Relaxed crystal structures

AcAu5In (I-4m2), relaxed in r2SCAN:
{"group": "I-4m2", "cell": {"a": 7.32, "c": 5.548}, "sites": [["Ac", "2a", 0, 0, 0], ["Au", "2c", 0, 0.5, 0.25], ["Au", "8g", 0.3074, 0.3074, 0], ["In", "2d", 0, 0.5, 0.75]]}

AcAu (Pm-3m), relaxed in r2SCAN:
{"group": "Pm-3m", "cell": {"a": 3.899}, "sites": [["Ac", "1a", 0, 0, 0], ["Au", "1b", 0.5, 0.5, 0.5]]}

AcPtAu (P-6m2), relaxed in r2SCAN:
{"group": "P-6m2", "cell": {"a": 4.697, "c": 3.983}, "sites": [["Ac", "1a", 0, 0, 0], ["Au", "1d", "1/3", "2/3", 0.5], ["Pt", "1f", "2/3", "1/3", 0.5]]}

RaAcPtAu3 (P3m1), relaxed in r2SCAN:
{"group": "P3m1", "cell": {"a": 4.771, "c": 8.449}, "sites": [["Ac", "1a", 0, 0, 0], ["Ra", "1a", 0, 0, 0.5173], ["Au", "1b", "1/3", "2/3", 0.2409], ["Au", "1c", "2/3", "1/3", 0.2303], ["Au", "1b", "1/3", "2/3", 0.7779], ["Pt", "1c", "2/3", "1/3", 0.8084]]}

AcAuPb (P63mc), relaxed in r2SCAN:
{"group": "P6_3mc", "cell": {"a": 4.924, "c": 8.471}, "sites": [["Ac", "2a", 0, 0, 0], ["Au", "2b", "1/3", "2/3", 0.2959], ["Pb", "2b", "1/3", "2/3", 0.726]]}

RaAcAu3Pb (P3m1), relaxed in PBEsol:
{"group": "P3m1", "cell": {"a": 4.878, "c": 8.416}, "sites": [["Ac", "1a", 0, 0, 0], ["Ra", "1a", 0, 0, 0.4686], ["Au", "1b", "1/3", "2/3", 0.1999], ["Au", "1c", "2/3", "1/3", 0.204], ["Au", "1b", "1/3", "2/3", 0.7892], ["Pb", "1c", "2/3", "1/3", 0.7467]]}

RaAcAu3Pb (P3m1), relaxed in r2SCAN:
{"group": "P3m1", "cell": {"a": 4.912, "c": 8.699}, "sites": [["Ac", "1a", 0, 0, 0], ["Ra", "1a", 0, 0, 0.4719], ["Au", "1b", "1/3", "2/3", 0.2061], ["Au", "1c", "2/3", "1/3", 0.2061], ["Au", "1b", "1/3", "2/3", 0.7877], ["Pb", "1c", "2/3", "1/3", 0.7469]]}
